Relaxed structures from a DFT study of the reaction Ga(CH3)3(g) + H* → Ga(CH3)2* + CH4(g) (exchange with a surface group; the molecule's C atom bonds to the surface group's H atom, and the rest of the molecule stays on the surface) at a surface N adatom on H-covered AlN(0001)-2×2 with N adatoms

They can include metastable forms and reference structures, such as a clean host or a free molecule. Learned potentials proposed many of the starting structures, and made any amorphous part.

A slab (Al48B3C3F9GaH24N51), relaxed in r2SCAN+rVV10 with the first 45 atoms held:
139
Lattice="10.7519 0 0 -5.3759 9.3114 0 0 0 27.5" pbc="T T F"
F 3.006 1.156 6
F 8.248 2.026 6
F -0.502 3.026 6
F -2.37 4.259 6
F 2.872 5.129 6
F 4.874 6.13 6
F 3.006 7.363 6
F -2.504 8.233 6
F -0.502 9.234 6
B 3.584 0 6.457
B -1.792 3.104 6.457
B 3.584 6.208 6.457
H 8.96 0 6.987
H 0.896 1.552 6.987
H 6.272 1.552 6.987
H 3.584 3.104 6.987
H 0.896 4.656 6.987
H 6.272 4.656 6.987
H -1.792 6.208 6.987
H -4.48 7.76 6.987
H 0.896 7.76 6.987
N 3.584 0 7.997
N 8.96 0 7.997
N 0.896 1.552 7.997
N 6.272 1.552 7.997
N -1.792 3.104 7.997
N 3.584 3.104 7.997
N 0.896 4.656 7.997
N 6.272 4.656 7.997
N -1.792 6.208 7.997
N 3.584 6.208 7.997
N -4.48 7.76 7.997
N 0.896 7.76 7.997
Al 1.792 0 8.585
Al 7.168 0 8.585
Al -0.896 1.552 8.585
Al 4.48 1.552 8.585
Al 1.792 3.104 8.585
Al 7.168 3.104 8.585
Al -0.896 4.656 8.585
Al 4.48 4.656 8.585
Al -3.584 6.208 8.585
Al 1.792 6.208 8.585
Al -0.896 7.76 8.585
Al 4.48 7.76 8.585
N 7.171 0.006 10.469
N 9.852 1.545 10.473
N 4.483 1.559 10.463
N 1.796 3.11 10.467
N 7.164 3.097 10.474
N 4.476 4.649 10.473
N -0.892 4.662 10.463
N -3.58 6.214 10.466
N 1.788 6.201 10.476
N -0.899 7.753 10.476
N 4.484 7.766 10.462
N -3.588 9.305 10.473
Al 3.59 0.013 11.083
Al 0.895 1.55 11.066
Al 6.257 1.555 11.102
Al -1.785 3.115 11.085
Al 3.593 3.092 11.104
Al 0.881 4.656 11.102
Al 6.271 4.654 11.066
Al -1.785 6.194 11.102
Al 3.592 6.219 11.083
Al 0.895 7.758 11.07
Al 6.257 7.761 11.104
Al 3.594 9.3 11.102
N 0.897 1.554 12.916
N 6.273 4.658 12.917
N 0.898 7.762 12.927
N 3.596 0.025 12.979
N 6.246 1.554 12.99
N -1.778 3.127 12.981
N 3.597 3.082 12.991
N 0.87 4.653 12.991
N -1.781 6.184 12.99
N 3.6 6.231 12.98
N 6.247 7.759 12.991
N 3.599 9.29 12.99
Al 1.786 0.013 13.542
Al -0.881 1.555 13.543
Al 1.786 3.091 13.549
Al 7.164 3.119 13.543
Al 4.495 4.657 13.543
Al 1.793 6.211 13.534
Al 7.16 6.196 13.549
Al -0.893 7.762 13.533
Al 1.792 9.31 13.539
Al 4.479 1.552 13.717
Al -0.897 4.654 13.718
Al 4.481 7.759 13.718
N 1.775 0.032 15.384
N -0.86 1.555 15.385
N 1.775 3.073 15.389
N 7.153 3.136 15.384
N 4.516 4.657 15.385
N 1.781 6.232 15.384
N 7.15 6.178 15.39
N -0.87 7.761 15.381
N 1.78 9.29 15.386
N 4.482 1.552 15.83
N -0.894 4.659 15.829
N 4.479 7.761 15.829
Al 0.896 7.761 15.907
Al 0.896 1.551 16.02
Al 6.272 4.656 16.02
Al 8.875 0.165 16.158
Al 6.458 1.561 16.158
Al 8.868 2.945 16.152
Al 3.493 3.266 16.152
Al 1.082 4.65 16.159
Al 3.499 6.045 16.159
Al -1.889 6.366 16.157
Al -4.293 7.762 16.152
Al -1.89 9.156 16.158
N 8.066 1.556 17.332
N 2.691 4.656 17.331
N -2.688 7.763 17.331
H 0.889 7.767 17.546
H 0.892 1.546 17.648
H 6.269 4.65 17.648
H 8.067 1.558 18.344
H 2.691 4.656 18.344
H -2.688 7.763 18.344
H 3.353 6.871 19.134
H 4.29 0.115 19.203
H 5.83 0.991 19.224
H 0.438 5.174 19.154
H -1.094 6.065 19.153
H 3.338 8.642 19.197
Ga 0.898 7.738 19.308
C 5.297 0.126 19.63
C -0.087 6.034 19.58
C 2.865 7.737 19.591
H -0.207 5.83 20.648
H 5.183 0.303 20.703
H 3.097 7.7 20.659

A slab (Al48B3C3F9GaH24N51), relaxed in r2SCAN+rVV10 with the first 45 atoms held:
139
Lattice="10.7519 0 0 -5.3759 9.3114 0 0 0 27.5" pbc="T T F"
F 3.006 1.156 6
F 8.248 2.026 6
F -0.502 3.026 6
F -2.37 4.259 6
F 2.872 5.129 6
F 4.874 6.13 6
F 3.006 7.363 6
F -2.504 8.233 6
F -0.502 9.234 6
B 3.584 0 6.457
B -1.792 3.104 6.457
B 3.584 6.208 6.457
H 8.96 0 6.987
H 0.896 1.552 6.987
H 6.272 1.552 6.987
H 3.584 3.104 6.987
H 0.896 4.656 6.987
H 6.272 4.656 6.987
H -1.792 6.208 6.987
H -4.48 7.76 6.987
H 0.896 7.76 6.987
N 3.584 0 7.997
N 8.96 0 7.997
N 0.896 1.552 7.997
N 6.272 1.552 7.997
N -1.792 3.104 7.997
N 3.584 3.104 7.997
N 0.896 4.656 7.997
N 6.272 4.656 7.997
N -1.792 6.208 7.997
N 3.584 6.208 7.997
N -4.48 7.76 7.997
N 0.896 7.76 7.997
Al 1.792 0 8.585
Al 7.168 0 8.585
Al -0.896 1.552 8.585
Al 4.48 1.552 8.585
Al 1.792 3.104 8.585
Al 7.168 3.104 8.585
Al -0.896 4.656 8.585
Al 4.48 4.656 8.585
Al -3.584 6.208 8.585
Al 1.792 6.208 8.585
Al -0.896 7.76 8.585
Al 4.48 7.76 8.585
N 7.171 0.006 10.469
N 9.852 1.545 10.474
N 4.484 1.56 10.463
N 1.796 3.11 10.467
N 7.164 3.097 10.474
N 4.477 4.649 10.473
N -0.892 4.662 10.462
N -3.581 6.214 10.466
N 1.788 6.201 10.476
N -0.899 7.753 10.476
N 4.484 7.766 10.463
N -3.588 9.305 10.473
Al 3.589 0.014 11.082
Al 0.895 1.551 11.066
Al 6.257 1.555 11.103
Al -1.785 3.115 11.085
Al 3.593 3.092 11.104
Al 0.881 4.656 11.102
Al 6.271 4.654 11.066
Al -1.785 6.194 11.101
Al 3.592 6.219 11.083
Al 0.896 7.758 11.069
Al 6.258 7.761 11.103
Al 3.594 9.3 11.102
N 0.898 1.555 12.917
N 6.274 4.657 12.917
N 0.898 7.762 12.927
N 3.596 0.027 12.977
N 6.247 1.553 12.991
N -1.778 3.128 12.981
N 3.597 3.082 12.992
N 0.871 4.653 12.991
N -1.782 6.183 12.988
N 3.6 6.231 12.98
N 6.248 7.759 12.99
N 3.598 9.29 12.991
Al 1.786 0.014 13.542
Al -0.881 1.556 13.544
Al 7.164 3.118 13.544
Al 4.495 4.657 13.543
Al 1.793 6.212 13.534
Al 7.16 6.195 13.548
Al -0.895 7.762 13.528
Al 1.791 9.309 13.542
Al 1.787 3.091 13.551
Al 4.479 1.552 13.717
Al -0.897 4.654 13.718
Al 4.482 7.759 13.718
N 1.776 0.033 15.384
N -0.859 1.556 15.385
N 1.777 3.075 15.392
N 7.154 3.135 15.387
N 4.517 4.657 15.385
N 1.78 6.234 15.384
N 7.15 6.177 15.389
N -0.876 7.762 15.373
N 1.778 9.286 15.391
N 4.483 1.552 15.832
N -0.893 4.659 15.831
N 4.482 7.761 15.822
Al 0.887 7.759 15.905
Al 0.897 1.552 16.021
Al 6.273 4.655 16.021
Al -4.291 7.762 16.149
Al 8.876 0.166 16.157
Al 6.459 1.56 16.162
Al 8.869 2.944 16.155
Al 3.494 3.267 16.155
Al 1.083 4.652 16.161
Al 3.5 6.046 16.157
Al -1.889 6.366 16.156
Al -1.889 9.156 16.157
N 8.069 1.553 17.333
N 2.692 4.662 17.333
N -2.685 7.762 17.33
H 0.816 7.745 17.542
H 0.893 1.546 17.648
H 6.27 4.65 17.648
H 8.076 1.542 18.346
H 2.699 4.673 18.346
H -2.687 7.762 18.343
H 3.431 7.767 18.542
H 4.299 0.123 19.245
H 5.825 1.022 19.17
H 0.454 5.209 19.197
H -1.072 6.102 19.302
Ga 0.926 7.771 19.298
C 2.91 7.78 19.507
C 5.326 0.159 19.621
C -0.038 6.072 19.656
H 3.257 8.672 20.035
H 3.263 6.907 20.061
H 5.262 0.36 20.694
H -0.076 5.876 20.731

A slab (Al48B3C3F9GaH24N51), relaxed in r2SCAN+rVV10 with the first 45 atoms held:
139
Lattice="10.7519 0 0 -5.3759 9.3114 0 0 0 27.5" pbc="T T F"
F 3.006 1.156 6
F 8.248 2.026 6
F -0.502 3.026 6
F -2.37 4.259 6
F 2.872 5.129 6
F 4.874 6.13 6
F 3.006 7.363 6
F -2.504 8.233 6
F -0.502 9.234 6
B 3.584 0 6.457
B -1.792 3.104 6.457
B 3.584 6.208 6.457
H 8.96 0 6.987
H 0.896 1.552 6.987
H 6.272 1.552 6.987
H 3.584 3.104 6.987
H 0.896 4.656 6.987
H 6.272 4.656 6.987
H -1.792 6.208 6.987
H -4.48 7.76 6.987
H 0.896 7.76 6.987
N 3.584 0 7.997
N 8.96 0 7.997
N 0.896 1.552 7.997
N 6.272 1.552 7.997
N -1.792 3.104 7.997
N 3.584 3.104 7.997
N 0.896 4.656 7.997
N 6.272 4.656 7.997
N -1.792 6.208 7.997
N 3.584 6.208 7.997
N -4.48 7.76 7.997
N 0.896 7.76 7.997
Al 1.792 0 8.585
Al 7.168 0 8.585
Al -0.896 1.552 8.585
Al 4.48 1.552 8.585
Al 1.792 3.104 8.585
Al 7.168 3.104 8.585
Al -0.896 4.656 8.585
Al 4.48 4.656 8.585
Al -3.584 6.208 8.585
Al 1.792 6.208 8.585
Al -0.896 7.76 8.585
Al 4.48 7.76 8.585
N 7.171 0.006 10.469
N 9.852 1.545 10.473
N 4.484 1.56 10.462
N 1.796 3.11 10.466
N 7.164 3.097 10.474
N 4.477 4.649 10.473
N -0.892 4.662 10.462
N -3.581 6.214 10.466
N 1.788 6.201 10.476
N -0.899 7.753 10.476
N 4.484 7.767 10.462
N -3.588 9.305 10.473
Al 3.589 0.013 11.082
Al 0.895 1.551 11.066
Al 6.257 1.555 11.103
Al -1.785 3.115 11.085
Al 3.593 3.092 11.104
Al 0.881 4.655 11.102
Al 6.272 4.654 11.067
Al -1.785 6.194 11.101
Al 3.593 6.219 11.083
Al 0.896 7.758 11.069
Al 6.258 7.761 11.104
Al 3.594 9.3 11.103
N 0.897 1.555 12.917
N 6.274 4.657 12.918
N 0.898 7.762 12.926
N 3.596 0.027 12.977
N 6.247 1.553 12.991
N -1.778 3.127 12.982
N 3.597 3.082 12.991
N 0.87 4.653 12.991
N -1.782 6.182 12.989
N 3.601 6.231 12.979
N 6.248 7.759 12.991
N 3.599 9.29 12.991
Al 1.786 0.014 13.542
Al -0.882 1.556 13.545
Al 7.164 3.118 13.545
Al 4.495 4.657 13.543
Al 1.794 6.211 13.533
Al -0.895 7.762 13.528
Al 1.791 9.309 13.541
Al 1.786 3.091 13.55
Al 7.161 6.196 13.55
Al 4.479 1.552 13.717
Al -0.897 4.654 13.719
Al 4.482 7.759 13.718
N 1.775 0.033 15.384
N -0.861 1.555 15.388
N 1.776 3.074 15.391
N 7.154 3.135 15.388
N 4.517 4.657 15.385
N 1.782 6.232 15.382
N 7.152 6.178 15.391
N -0.874 7.761 15.374
N 1.778 9.286 15.39
N 4.482 1.552 15.829
N -0.893 4.659 15.833
N 4.482 7.761 15.823
Al 0.89 7.757 15.903
Al 0.896 1.552 16.022
Al 6.273 4.656 16.022
Al 8.875 0.165 16.159
Al 6.459 1.559 16.161
Al 8.868 2.943 16.158
Al 3.493 3.267 16.154
Al 1.083 4.651 16.161
Al 3.501 6.045 16.157
Al -1.887 6.367 16.159
Al -4.291 7.763 16.151
Al -1.889 9.156 16.153
N 8.064 1.549 17.336
N 2.692 4.66 17.333
N -2.681 7.766 17.332
H 0.836 7.732 17.538
H 0.892 1.546 17.649
H 6.27 4.651 17.65
H 8.059 1.54 18.349
H 2.7 4.672 18.346
H -2.678 7.778 18.345
H 3.451 7.702 18.539
H 4.957 0.603 18.716
H 0.432 5.206 19.165
H -1.08 6.12 19.299
Ga 0.944 7.76 19.291
C 2.927 7.737 19.502
C 5.367 0.164 19.633
C -0.042 6.071 19.64
H 3.289 8.629 20.02
H 6.026 0.914 20.077
H 3.263 6.864 20.067
H 4.523 0.019 20.312
H -0.07 5.863 20.714

A slab (Al48B3C2F9GaH20N51), relaxed in r2SCAN+rVV10 with the first 45 atoms held:
134
Lattice="10.7519 0 0 -5.3759 9.3114 0 0 0 27.5" pbc="T T F"
F 3.006 1.156 6
F 8.248 2.026 6
F -0.502 3.026 6
F -2.37 4.259 6
F 2.872 5.129 6
F 4.874 6.13 6
F 3.006 7.363 6
F -2.504 8.233 6
F -0.502 9.234 6
B 3.584 0 6.457
B -1.792 3.104 6.457
B 3.584 6.208 6.457
H 8.96 0 6.987
H 0.896 1.552 6.987
H 6.272 1.552 6.987
H 3.584 3.104 6.987
H 0.896 4.656 6.987
H 6.272 4.656 6.987
H -1.792 6.208 6.987
H -4.48 7.76 6.987
H 0.896 7.76 6.987
N 3.584 0 7.997
N 8.96 0 7.997
N 0.896 1.552 7.997
N 6.272 1.552 7.997
N -1.792 3.104 7.997
N 3.584 3.104 7.997
N 0.896 4.656 7.997
N 6.272 4.656 7.997
N -1.792 6.208 7.997
N 3.584 6.208 7.997
N -4.48 7.76 7.997
N 0.896 7.76 7.997
Al 1.792 0 8.585
Al 7.168 0 8.585
Al -0.896 1.552 8.585
Al 4.48 1.552 8.585
Al 1.792 3.104 8.585
Al 7.168 3.104 8.585
Al -0.896 4.656 8.585
Al 4.48 4.656 8.585
Al -3.584 6.208 8.585
Al 1.792 6.208 8.585
Al -0.896 7.76 8.585
Al 4.48 7.76 8.585
N 7.172 0.007 10.466
N 9.852 1.545 10.474
N 4.484 1.559 10.463
N 1.796 3.11 10.466
N 7.164 3.096 10.474
N 4.477 4.649 10.473
N -0.893 4.663 10.463
N -3.58 6.214 10.467
N 1.788 6.201 10.475
N -0.9 7.753 10.473
N 4.484 7.767 10.463
N -3.587 9.304 10.474
Al 3.591 0.012 11.085
Al 0.895 1.55 11.066
Al 6.257 1.553 11.105
Al -1.785 3.115 11.084
Al 3.593 3.092 11.103
Al 0.881 4.656 11.102
Al 6.272 4.654 11.066
Al -1.783 6.197 11.104
Al 3.592 6.219 11.082
Al 0.895 7.76 11.065
Al 6.258 7.761 11.103
Al 3.592 9.3 11.104
N 0.897 1.552 12.917
N 6.275 4.658 12.917
N 0.896 7.765 12.916
N 3.598 0.025 12.983
N 6.246 1.552 12.994
N -1.777 3.127 12.981
N 3.596 3.082 12.992
N 0.871 4.653 12.989
N -1.779 6.187 12.993
N 3.6 6.23 12.979
N 6.247 7.758 12.991
N 3.595 9.289 12.993
Al 1.787 0.012 13.542
Al -0.882 1.554 13.543
Al 1.785 3.09 13.547
Al 7.165 3.116 13.542
Al 4.496 4.657 13.542
Al 1.787 6.222 13.53
Al 7.162 6.196 13.549
Al -0.882 7.763 13.546
Al 1.784 9.301 13.552
Al 4.478 1.554 13.717
Al -0.896 4.655 13.713
Al 4.479 7.759 13.713
N 1.776 0.027 15.384
N -0.86 1.553 15.386
N 1.773 3.066 15.389
N 7.156 3.134 15.384
N 4.523 4.656 15.385
N 1.774 6.246 15.367
N 7.152 6.177 15.391
N -0.859 7.765 15.392
N 1.772 9.283 15.396
N 4.477 1.561 15.843
N -0.893 4.658 15.829
N 4.479 7.76 15.831
Al 0.896 1.546 16.018
Al 6.278 4.653 16.018
Al 0.9 7.755 16.015
Al 8.868 0.162 16.15
Al 8.871 2.945 16.148
Al 1.09 4.66 16.129
Al 3.486 6.042 16.133
Al -1.882 6.371 16.149
Al -4.294 7.759 16.149
Al 6.458 1.558 16.152
Al 3.481 3.286 16.155
Al -1.886 9.155 16.152
N 8.067 1.556 17.337
N 2.667 4.69 17.331
N -2.686 7.762 17.337
H 0.903 1.528 17.648
H 6.284 4.637 17.648
H 0.929 7.697 17.653
H 8.072 1.562 18.35
H -2.693 7.761 18.35
Ga 2.473 4.944 19.163
H 0.468 3.394 19.445
H 4.88 5.647 19.62
H 0.009 5.08 19.722
C 0.777 4.326 19.924
H 3.759 6.973 19.948
C 3.918 5.897 20.072
H 0.816 4.176 21.003
H 3.96 5.694 21.142
